Relaxed point defects in NbPd4Pt4 (I4/mmm)

Each is one defect in a periodic cell, named by the atoms that it adds and removes. Nearby atoms may have rearranged, and its site needn't be the most stable one. Unless it was free, the lattice is the bulk crystal's, which may come from another functional.

One Nb vacancy (Nb7Pd32Pt32), relaxed in r2SCAN:
71
Lattice="-8.3294 0 7.9216 0 8.3294 7.9216 -16.6588 16.6588 15.8432" pbc="T T T"
Pt -1.344 1.344 1.99
Pt -2.801 2.801 3.961
Nb -4.165 4.165 5.929
Pd -8.329 2.667 7.922
Pt -5.546 2.784 7.922
Pd -8.329 5.549 7.922
Pt -5.515 5.515 7.922
Pt -2.784 5.546 7.922
Nb -8.329 8.329 7.922
Pd -5.549 8.329 7.922
Pd -2.667 8.329 7.922
Pd -9.737 4.147 9.893
Pd -6.922 4.147 9.893
Pd -4.147 6.922 9.893
Pt -9.693 6.966 9.89
Pt -6.966 6.966 9.89
Pt -9.693 9.693 9.89
Pt -6.966 9.693 9.89
Pd -4.147 9.737 9.893
Pt -11.13 5.529 11.882
Pd -8.329 5.578 11.874
Pd -11.081 8.329 11.874
Nb -8.329 8.329 11.885
Pd -5.578 8.329 11.874
Pt -11.13 11.13 11.882
Pd -8.329 11.081 11.874
Pt -5.529 11.13 11.882
Pd -12.476 6.922 13.872
Pt -9.673 6.986 13.853
Pd -12.476 9.737 13.872
Pt -9.673 9.673 13.853
Pt -6.986 9.673 13.853
Nb -12.494 12.494 13.851
Pd -9.737 12.476 13.872
Pd -6.922 12.476 13.872
Pd -16.659 11.11 15.843
Pt -13.844 11.144 15.843
Pt -11.113 11.113 15.843
Pt -11.144 13.844 15.843
Pt -13.875 13.875 15.843
Pd -16.659 13.992 15.843
Pd -13.992 16.659 15.843
Pd -11.11 16.659 15.843
Pd -18.066 12.512 17.815
Pd -15.252 12.512 17.815
Nb -12.494 12.494 17.835
Pt -18.002 15.315 17.834
Pt -15.315 15.315 17.834
Pd -12.512 15.252 17.815
Pt -15.315 18.002 17.834
Pd -12.512 18.066 17.815
Pt -19.46 13.858 19.804
Pd -16.659 13.907 19.812
Pt -13.858 13.858 19.804
Pd -19.41 16.659 19.812
Nb -16.659 16.659 19.801
Pd -13.907 16.659 19.812
Pd -16.659 19.41 19.812
Pt -13.858 19.46 19.804
Pd -20.842 15.252 21.793
Pt -18.022 15.295 21.796
Pt -15.295 15.295 21.796
Pt -18.022 18.022 21.796
Pt -15.295 18.022 21.796
Pd -20.842 18.066 21.793
Pd -18.066 20.842 21.793
Pd -15.252 20.842 21.793
Pt -19.473 19.473 23.765
Nb -20.823 20.823 25.757
Pt -22.187 22.187 27.726
Pt -23.645 23.645 29.696

One Pd vacancy (Nb8Pd31Pt32), relaxed in r2SCAN:
71
Lattice="-8.3294 0 7.9216 0 8.3294 7.9216 -16.6588 16.6588 15.8432" pbc="T T T"
Pt -1.341 1.361 1.983
Pt -2.804 2.806 3.957
Nb -4.165 4.162 5.94
Pd -8.323 2.757 7.922
Pt -5.529 2.801 7.922
Pt -5.527 5.538 7.922
Pt -2.803 5.526 7.922
Pd -5.572 8.329 7.922
Pd -2.721 8.329 7.922
Pd -9.741 4.168 9.898
Pd -6.915 4.163 9.902
Pd -4.162 6.92 9.905
Pt -9.7 6.97 9.903
Pt -6.972 6.971 9.903
Pt -9.7 9.689 9.903
Pt -6.972 9.687 9.903
Pd -4.162 9.739 9.905
Pt -11.134 5.524 11.886
Pd -8.326 5.578 11.884
Pd -11.09 8.329 11.882
Nb -8.328 8.329 11.889
Pd -5.585 8.329 11.902
Pt -11.134 11.135 11.886
Pd -8.326 11.081 11.884
Pt -5.528 11.129 11.891
Pd -12.492 6.92 13.86
Pt -9.67 6.969 13.86
Pd -12.492 9.739 13.86
Pt -9.67 9.69 13.86
Pt -6.935 9.674 13.92
Nb -12.494 12.496 13.862
Pd -9.741 12.497 13.867
Pd -6.915 12.492 13.863
Pt -13.856 11.12 15.843
Pt -11.133 11.133 15.843
Pd -16.652 13.902 15.843
Pt -13.858 13.858 15.843
Pt -11.151 13.862 15.843
Pd -8.336 13.909 15.843
Nb -16.605 16.659 15.843
Pd -11.138 16.659 15.843
Nb -8.351 16.659 15.843
Pd -18.07 12.491 17.819
Pd -15.244 12.496 17.823
Nb -12.494 12.496 17.825
Pt -17.999 15.298 17.826
Pt -15.265 15.314 17.766
Pd -12.517 15.26 17.802
Pt -15.265 18.004 17.766
Pd -12.517 18.057 17.802
Pt -19.463 13.853 19.8
Pd -16.656 13.907 19.802
Pt -13.857 13.859 19.796
Pd -19.419 16.659 19.805
Nb -16.657 16.659 19.797
Pd -13.914 16.659 19.784
Pd -16.656 19.41 19.802
Pt -13.857 19.458 19.796
Pd -20.846 15.26 21.806
Pt -18.03 15.3 21.783
Pt -15.302 15.301 21.783
Pt -18.03 18.018 21.783
Pt -15.302 18.017 21.783
Pd -20.846 18.057 21.806
Pd -18.07 20.82 21.789
Pd -15.244 20.826 21.785
Pd -16.665 19.408 23.765
Pt -19.481 19.455 23.765
Nb -20.823 20.821 25.746
Pt -22.186 22.189 27.734
Pt -23.594 23.643 29.764

One Pt vacancy (Nb8Pd32Pt31), relaxed in r2SCAN:
71
Lattice="-8.3294 0 7.9216 0 8.3294 7.9216 -16.6588 16.6588 15.8432" pbc="T T T"
Pt -1.353 1.365 1.98
Pt -2.803 2.796 3.965
Nb -4.167 4.162 5.947
Nb -8.312 0.018 7.922
Pd -8.315 2.755 7.922
Pt -5.509 5.428 7.922
Pt -2.806 5.524 7.922
Pd -8.308 5.56 7.922
Nb -8.33 8.329 7.922
Pd -6.877 4.127 9.857
Pd -9.73 4.169 9.904
Pd -4.177 6.917 9.887
Pt -9.687 6.972 9.905
Pt -6.966 6.956 9.895
Pt -9.703 9.693 9.895
Pt -6.976 9.683 9.907
Pd -4.166 9.743 9.905
Pt -11.145 5.514 11.906
Pd -8.332 5.578 11.885
Pd -11.081 8.326 11.885
Nb -8.323 8.335 11.896
Pd -5.574 8.337 11.89
Pt -11.133 11.125 11.878
Pd -8.322 11.085 11.89
Pt -5.528 11.131 11.896
Pd -12.506 6.917 13.878
Pt -9.687 6.972 13.873
Pd -12.496 9.743 13.86
Pt -9.683 9.694 13.863
Pt -6.944 9.715 13.906
Nb -12.494 12.494 13.86
Pd -9.73 12.499 13.86
Pd -6.877 12.456 13.908
Pd -13.911 8.336 15.843
Pd -11.084 8.337 15.843
Pd -16.652 11.078 15.843
Pt -13.853 11.136 15.843
Pt -11.134 11.142 15.843
Pd -16.652 13.904 15.843
Pt -13.846 13.854 15.843
Pt -11.126 13.862 15.843
Pd -18.071 12.482 17.809
Pd -15.245 12.492 17.827
Nb -12.494 12.494 17.827
Pt -18.017 15.301 17.813
Pt -15.294 15.305 17.823
Pd -12.489 15.258 17.826
Pt -15.273 18.045 17.78
Pd -12.532 18.111 17.779
Pt -19.474 13.844 19.781
Pd -16.662 13.907 19.801
Pt -13.863 13.855 19.808
Pd -19.41 16.656 19.801
Nb -16.653 16.665 19.79
Pd -13.904 16.666 19.797
Pd -16.651 19.414 19.797
Pt -13.858 19.46 19.791
Pd -20.819 15.258 21.782
Pt -18.016 15.301 21.782
Pt -15.295 15.285 21.792
Pt -18.032 18.023 21.792
Pt -15.305 18.012 21.78
Pd -20.861 18.111 21.829
Pd -18.071 20.811 21.799
Pd -15.245 20.822 21.781
Pd -22.234 16.674 23.765
Pd -19.428 16.68 23.765
Pt -19.561 19.479 23.765
Nb -20.826 20.821 25.74
Pt -22.193 22.185 27.722
Pt -23.623 23.635 29.706

One interstitial He atom (HeNb8Pd32Pt32), relaxed in r2SCAN with the lattice free:
73
Lattice="0 8.3311 -7.9477 -8.3746 0 -7.9477 -16.7491 16.6622 -15.8954" pbc="T T T"
Pt -23.768 23.609 -29.833
Pt -22.322 22.158 -27.817
Nb -20.936 20.807 -25.832
Pt -22.298 19.451 -23.842
Pt -19.575 19.451 -23.842
Pt -19.562 22.158 -23.819
Pd -20.936 15.19 -21.949
Pt -18.105 15.278 -21.885
Pt -15.376 15.293 -21.856
Pt -18.087 18.038 -21.92
Pt -15.367 18.016 -21.861
Pd -15.325 20.816 -21.859
Pd -20.936 18.057 -21.845
Pd -18.166 20.821 -21.849
Pt -19.551 13.827 -19.869
Pd -16.751 13.907 -19.869
Pt -13.926 13.851 -19.869
He -20.936 16.073 -19.869
Pd -13.952 16.65 -19.869
Pd -19.206 16.732 -19.869
Nb -16.658 16.662 -19.869
Pd -16.749 19.4 -19.869
Pt -13.923 19.447 -19.869
Pd -18.173 12.485 -17.879
Pd -15.332 12.489 -17.889
Nb -12.562 12.476 -17.89
Pd -12.562 15.235 -17.878
Pt -18.105 15.278 -17.854
Pt -15.376 15.293 -17.883
Pt -15.367 18.016 -17.878
Pd -12.562 18.057 -17.876
Pd -16.749 11.1 -15.895
Pt -13.923 11.12 -15.897
Pt -11.201 11.12 -15.897
Pt -13.936 13.827 -15.92
Pt -11.188 13.827 -15.92
Pd -16.749 13.893 -15.895
Pd -13.979 16.647 -15.897
Pd -11.144 16.647 -15.897
Nb -16.749 16.652 -15.895
Pt -7.036 9.707 -13.972
Pd -12.562 6.904 -13.913
Pt -9.748 6.962 -13.908
Pd -12.562 9.726 -13.915
Pt -9.757 9.685 -13.913
Nb -12.562 12.476 -13.906
Pd -9.799 12.485 -13.912
Pd -6.958 12.489 -13.902
Pt -11.198 5.52 -11.922
Pd -8.372 5.576 -11.922
Pd -11.172 8.318 -11.922
Nb -8.466 8.331 -11.922
Pd -5.918 8.4 -11.922
Pt -11.201 11.116 -11.922
Pd -8.375 11.069 -11.922
Pt -5.56 11.133 -11.922
Pd -9.791 4.158 -9.941
Pd -6.951 4.153 -9.931
Pt -7.018 6.946 -9.906
Pt -9.748 6.962 -9.935
Pt -9.757 9.685 -9.93
Pt -7.036 9.707 -9.871
Pd -4.187 9.726 -9.946
Pd -4.187 6.859 -9.842
Pd -8.375 2.769 -7.948
Pt -5.561 5.496 -7.923
Pd -8.375 5.562 -7.948
Nb -8.375 8.321 -7.948
Pd -5.605 8.316 -7.947
Pd -2.77 8.316 -7.947
Nb -4.187 4.145 -5.953
Pt -2.815 2.802 -3.974
Pt -1.338 1.376 -1.923

One interstitial O atom (Nb8OPd32Pt32), relaxed in r2SCAN with the lattice free:
73
Lattice="-0.0055 -8.3648 7.9535 8.3535 0 7.9477 -16.7071 16.7295 -15.8954" pbc="T T T"
Pt -15.298 15.349 -13.874
Pt -13.898 13.91 -11.907
Nb -12.53 12.538 -9.93
Pt -13.896 11.18 -7.955
Pd -13.893 8.368 -7.948
Pd -11.103 8.368 -7.945
Pd -8.362 11.128 -7.949
Pt -11.174 11.181 -7.943
Nb -16.491 8.368 -7.787
Pt -9.724 7.004 -5.953
Pt -7.007 7.004 -5.967
Pt -9.724 9.733 -5.953
Pt -7.007 9.733 -5.967
Pd -9.777 12.564 -5.976
Pd -6.929 12.557 -5.977
Pd -12.517 6.949 -5.945
Pd -12.517 9.788 -5.945
Pt -11.205 5.515 -4
Pd -8.329 5.547 -4.039
Pt -5.548 5.534 -3.961
Nb -8.332 8.368 -4.009
Pd -5.607 8.368 -3.962
Pd -8.329 11.189 -4.039
Pt -5.548 11.203 -3.961
Pd -11.088 8.368 -3.95
Pt -9.711 6.748 -2.158
Pd -9.785 4.09 -2.009
Pd -6.957 4.19 -1.986
Nb -4.177 4.199 -1.982
Pt -7 7.006 -1.998
Pd -4.17 6.952 -1.997
Pt -7 9.731 -1.998
Pd -4.17 9.785 -1.997
Pt -5.56 2.824 -0.01
Pt -2.838 2.817 0.012
Pd -8.363 5.604 -0.004
Pt -5.542 5.557 -0.007
Pt -2.82 5.555 0.005
Pd -0.008 5.608 -0.001
Nb -0.026 8.368 -0.01
Pd -2.999 0.004 0.198
Pd -4.254 -1.435 2.035
Pt -1.35 -1.361 1.982
Pd -4.254 1.442 2.035
Pt -1.35 1.369 1.982
Pt 1.409 1.388 2.022
Nb -4.193 4.178 1.974
Pd -1.423 4.172 1.972
Pd 1.425 4.179 1.971
Pt -2.829 -2.794 3.954
Pd -0.004 -2.745 3.968
Pd -2.768 0.004 3.956
Nb -0.007 0.004 3.985
Pd 2.789 0.004 4.002
Pt -2.829 2.801 3.954
Pd -0.004 2.752 3.968
Pt 2.809 2.827 3.989
Pd -1.432 -4.083 5.939
Pd 1.397 -4.183 5.962
Pt 1.352 -1.362 5.958
Pd 4.173 -1.426 5.97
Pt -1.376 -1.348 5.959
Pt -1.376 1.355 5.959
Pt 1.352 1.37 5.958
Pd 4.173 1.433 5.97
O 6.981 0.004 6.944
Pd -0.009 -5.597 7.944
Pt 2.794 -2.817 7.937
Pd 2.695 0.004 7.944
Pt 5.516 -2.81 7.96
Nb 4.161 -4.171 9.922
Pt 5.502 -5.508 11.896
Pt 6.996 -6.74 13.737

One interstitial F atom (FNb8Pd32Pt32), relaxed in r2SCAN with the lattice free:
73
Lattice="0 8.3631 -7.9692 -8.3631 0 -7.9692 -16.7261 16.7261 -15.9384" pbc="T T T"
Pt -23.777 23.694 -29.966
Pt -22.278 22.278 -27.888
Nb -20.9 20.819 -25.876
Pd -22.318 16.724 -23.903
Pd -19.481 16.724 -23.903
Pt -22.265 19.512 -23.899
Pt -19.535 19.512 -23.899
Pt -18.022 15.331 -21.997
Pt -18.022 18.117 -21.997
Pd -20.9 15.318 -21.903
Pt -15.324 15.359 -21.907
Pd -20.9 18.131 -21.903
Pt -15.324 18.089 -21.907
Pd -18.121 20.894 -21.89
Pd -15.315 20.918 -21.89
Pd -19.202 16.724 -20.103
Pt -19.522 13.915 -19.919
Pt -13.898 13.902 -19.909
Pd -16.719 13.97 -19.916
Nb -16.631 16.724 -19.93
Pd -13.931 16.724 -19.912
Pd -16.719 19.479 -19.916
Pt -13.898 19.547 -19.909
Pd -18.146 12.544 -17.921
Pd -15.291 12.542 -17.921
Nb -12.537 12.63 -17.907
Pt -18.091 15.346 -17.918
Pd -12.537 15.33 -17.925
Pt -15.36 15.363 -17.928
Pt -15.36 18.085 -17.928
Pd -12.537 18.118 -17.925
Nb -16.746 16.724 -15.958
Pd -13.943 8.361 -15.933
Pd -11.13 8.361 -15.933
Pd -16.706 11.14 -15.946
Pd -16.73 13.946 -15.946
Pt -13.902 13.937 -15.93
Pt -11.172 13.937 -15.93
Pt -13.93 11.239 -15.84
Pt -11.144 11.239 -15.84
Pt -7.051 9.754 -14.027
Pd -12.537 6.943 -13.934
Pt -9.749 6.996 -13.938
Pt -9.749 9.726 -13.938
Pd -12.537 9.78 -13.934
Pd -6.952 12.531 -13.921
Nb -12.537 12.571 -13.909
Pd -9.758 12.555 -13.921
Pd -5.871 8.361 -12.133
Nb -8.442 8.361 -11.961
Pt -11.176 5.538 -11.94
Pd -8.354 5.607 -11.947
Pd -11.143 8.361 -11.943
Pd -8.354 11.115 -11.947
Pt -11.176 11.184 -11.94
Pt -5.552 11.17 -11.95
F -4.174 8.361 -10.949
Pd -9.783 4.179 -9.952
Pd -6.928 4.181 -9.952
Pt -9.714 7 -9.958
Pt -9.714 9.722 -9.958
Pt -6.983 6.983 -9.949
Pt -6.983 9.739 -9.949
Pd -4.174 6.663 -9.765
Pd -4.174 10.059 -9.765
Pd -8.367 2.777 -7.977
Pd -8.343 5.583 -7.977
Nb -8.327 8.361 -7.989
Pt -5.567 5.484 -7.871
Pt -2.781 5.484 -7.871
Nb -4.174 4.152 -5.94
Pt -2.796 2.807 -3.98
Pt -1.365 1.376 -1.98

One interstitial N atom (NNb8Pd32Pt32), relaxed in r2SCAN with the lattice free:
73
Lattice="-0.0017 -8.3606 7.9526 8.3546 0 7.9508 -16.716 -16.7212 15.9087" pbc="T T T"
Pd 0.001 -2.77 3.971
Pd 1.426 -4.256 5.971
Pd -1.402 -4.178 5.955
Pd 4.195 -1.433 5.958
Pd 0.003 -5.606 7.949
Pt 2.839 -2.848 7.972
Pd -4.193 -9.783 9.922
Pt -6.994 -9.727 9.928
Pt -1.408 -9.747 9.893
Pt -1.408 -6.977 9.893
Pt 1.349 -6.993 9.934
Nb 4.189 -4.19 9.949
Nb -0.206 -8.362 11.778
Pd 2.939 -8.362 11.801
Pt -5.541 -11.169 11.918
Pt -2.817 -11.169 11.931
Pd -8.352 -11.12 11.923
Pd -2.819 -8.362 11.925
Pt 2.833 -5.537 11.906
Pt 5.553 -5.542 11.931
N 1.4 -8.362 12.958
Pd -9.76 -12.546 13.91
Pd -6.932 -12.469 13.925
Nb -4.181 -12.527 13.909
Pd -4.19 -9.777 13.919
Pt -1.362 -9.723 13.928
Pt 6.999 -6.997 13.911
Pd 4.194 -6.931 13.911
Pt 1.373 -9.933 14.052
Pt 1.373 -6.791 14.052
Pd -13.954 -16.723 15.919
Pd -8.383 -13.921 15.949
Pt -5.519 -13.877 15.926
Pt -2.811 -13.897 15.884
Pt -5.535 -11.164 15.918
Pt -2.812 -11.19 15.888
Pd -0.026 -11.165 15.947
Pd 2.743 -8.362 15.894
Pd 5.572 -8.362 15.874
Nb -8.405 -16.723 15.957
Pd -12.492 -18.15 17.86
Pt -15.366 -18.093 17.891
Pt -9.72 -18.089 17.895
Pt -9.72 -15.357 17.895
Pt -6.996 -15.359 17.88
Pd -4.195 -15.302 17.875
Nb -4.169 -12.535 17.903
Pd -1.429 -12.548 17.9
Pd 1.414 -12.549 17.896
Pt -13.881 -19.549 19.863
Pt -11.161 -19.544 19.887
Pd -11.08 -16.723 19.886
Nb -8.339 -16.723 19.886
Pd -5.613 -16.723 19.871
Pd -0.002 -13.955 19.876
Pt -5.542 -13.916 19.87
Pt -2.819 -13.916 19.884
Nb -12.539 -20.919 21.863
Pt -9.716 -18.088 21.868
Pt -6.991 -18.076 21.869
Pt -6.991 -15.37 21.869
Pt -1.364 -15.363 21.881
Pd -4.192 -15.308 21.872
Pt -11.17 -22.256 23.843
Pt -11.169 -19.549 23.838
Nb -8.353 -16.723 23.845
Pd -2.766 -16.723 23.847
Pt -13.893 -22.282 23.872
Pd -8.357 -19.479 23.856
Pd -12.493 -23.656 25.812
Pd -9.787 -20.898 25.854
Pd -6.944 -20.897 25.85
Pd -8.356 -22.326 27.828

One interstitial H atom (HNb8Pd32Pt32), relaxed in r2SCAN with the lattice free:
73
Lattice="0 8.3427 -7.9234 -8.3427 0 -7.9234 -16.6855 16.6855 -15.8469" pbc="T T T"
Pt -23.674 23.661 -29.725
Pt -22.219 22.208 -27.735
Nb -20.854 20.831 -25.756
Pt -22.218 19.489 -23.773
Pt -19.491 19.489 -23.773
Pt -19.489 22.207 -23.765
Pd -20.854 15.262 -21.799
Pt -18.035 15.318 -21.801
Pt -15.317 15.32 -21.793
Pt -18.035 18.05 -21.801
Pt -15.317 18.047 -21.793
Pd -20.854 18.106 -21.799
Pd -18.092 20.853 -21.792
Pd -15.274 20.857 -21.792
Pd -19.404 16.684 -19.858
Pt -19.49 13.866 -19.812
Pd -16.682 13.926 -19.812
Pt -13.874 13.878 -19.814
Nb -16.659 16.684 -19.81
Pd -13.92 16.684 -19.813
Pd -16.682 19.441 -19.812
Pt -13.874 19.489 -19.814
Pd -18.097 12.511 -17.831
Pd -15.269 12.513 -17.831
Nb -12.512 12.537 -17.833
Pt -18.036 15.319 -17.831
Pt -15.317 15.322 -17.829
Pd -12.512 15.275 -17.83
Pt -15.317 18.046 -17.829
Pd -12.512 18.092 -17.83
Pd -16.681 11.103 -15.851
Pd -16.685 13.922 -15.851
Nb -16.684 16.684 -15.853
Pd -13.934 8.341 -15.844
Pd -11.09 8.341 -15.844
Pt -13.878 11.16 -15.842
Pt -11.146 11.16 -15.842
Pt -13.875 13.879 -15.85
Pt -11.148 13.879 -15.85
Pd -13.924 16.684 -15.845
Pd -11.1 16.684 -15.845
Pd -12.512 6.929 -13.875
Pt -9.707 6.977 -13.87
Pt -9.707 9.705 -13.87
Pt -6.988 9.707 -13.878
Pd -12.512 9.753 -13.875
Nb -12.512 12.513 -13.867
Pd -9.75 12.514 -13.868
Pd -6.931 12.511 -13.868
Pt -11.15 5.535 -11.891
Pd -8.341 5.583 -11.888
Pd -11.103 8.341 -11.89
Nb -8.365 8.341 -11.887
Pd -5.619 8.341 -11.935
Pt -11.15 11.146 -11.891
Pd -8.341 11.099 -11.888
Pt -5.534 11.159 -11.889
H -4.169 8.341 -10.898
Pd -9.754 4.17 -9.908
Pd -6.927 4.169 -9.908
Pd -4.169 6.891 -9.861
Pt -9.706 6.979 -9.905
Pt -6.987 6.976 -9.908
Pt -9.706 9.703 -9.905
Pt -6.987 9.706 -9.908
Pd -4.169 9.791 -9.861
Pd -8.342 2.76 -7.928
Pt -5.535 5.521 -7.918
Pd -8.339 5.579 -7.928
Nb -8.34 8.341 -7.929
Nb -4.169 4.169 -5.943
Pt -2.804 2.816 -3.965
Pt -1.351 1.363 -1.984
